Relaxed surfaces of ZrO2F10Rb6Mn2 (I4/mmm)

Miller indices refer to the conventional cell with roughly a = 4.2 Å, c = 41.6 Å. A slab's termination, or an adsorbate's site, needn't be the most stable one. Unless it was free, the lattice is the bulk crystal's, which may come from another functional.

A (001) slab (20 F, 4 Mn, 4 O, 12 Rb and 2 Zr atoms), relaxed in r2SCAN+rVV10+U with the first 16 atoms held:
42
Lattice="5.9027 0 0 0 5.9027 0 0 0 34.0378" pbc="T T F"
F 2.951 0 14.935
F 0 2.951 14.935
Rb 0 0 15.007
Rb 2.951 2.951 15.007
Mn 2.951 0 17.054
F 1.476 1.476 17.051
F 4.427 1.476 17.051
Mn 0 2.951 17.054
F 1.476 4.427 17.051
F 4.427 4.427 17.051
Rb 0 0 19.091
Rb 2.951 2.951 19.091
F 2.951 0 19.177
F 0 2.951 19.177
F 0 0 21.846
F 2.951 2.951 21.846
F 0 0 7.961
Rb 2.951 0 8.024
Rb 0 2.951 8.024
F 2.951 2.951 7.961
Zr 0 0 10.073
O 1.476 1.476 10.073
O 4.427 1.476 10.073
Zr 2.951 2.951 10.073
O 1.476 4.427 10.073
O 4.427 4.427 10.073
Rb 2.951 0 12.142
Rb 0 2.951 12.142
F 0 0 12.208
F 2.951 2.951 12.208
Rb 2.951 0 21.928
Rb 0 2.951 21.928
Mn 0 0 23.972
F 1.476 1.476 23.97
F 4.427 1.476 23.97
Mn 2.951 2.951 23.972
F 1.476 4.427 23.97
F 4.427 4.427 23.97
Rb 2.951 0 26.002
Rb 0 2.951 26.002
F 0 0 26.074
F 2.951 2.951 26.074

A (001) slab (20 F, 4 Mn, 4 O, 12 Rb and 2 Zr atoms), relaxed in r2SCAN+rVV10+U:
42
Lattice="5.9027 0 0 0 5.9027 0 0 0 34.0943" pbc="T T F"
F 0 0 7.965
Rb 2.951 0 8.039
Rb 0 2.951 8.039
F 2.951 2.951 7.965
Mn 0 0 10.067
F 1.476 1.476 10.072
F 4.427 1.476 10.072
Mn 2.951 2.951 10.067
F 1.476 4.427 10.072
F 4.427 4.427 10.072
Rb 2.951 0 12.121
Rb 0 2.951 12.121
F 0 0 12.189
F 2.951 2.951 12.189
F 2.951 0 14.917
F 0 2.951 14.917
Rb 0 0 14.986
Rb 2.951 2.951 14.986
Zr 2.951 0 17.047
O 1.476 1.476 17.047
O 4.427 1.476 17.047
Zr 0 2.951 17.047
O 1.476 4.427 17.047
O 4.427 4.427 17.047
Rb 0 0 19.109
Rb 2.951 2.951 19.109
F 2.951 0 19.177
F 0 2.951 19.177
F 0 0 21.906
F 2.951 2.951 21.906
Rb 2.951 0 21.973
Rb 0 2.951 21.973
Mn 0 0 24.027
F 1.476 1.476 24.022
F 4.427 1.476 24.022
Mn 2.951 2.951 24.027
F 1.476 4.427 24.022
F 4.427 4.427 24.022
F 0 0 26.129
Rb 2.951 0 26.056
Rb 0 2.951 26.056
F 2.951 2.951 26.129
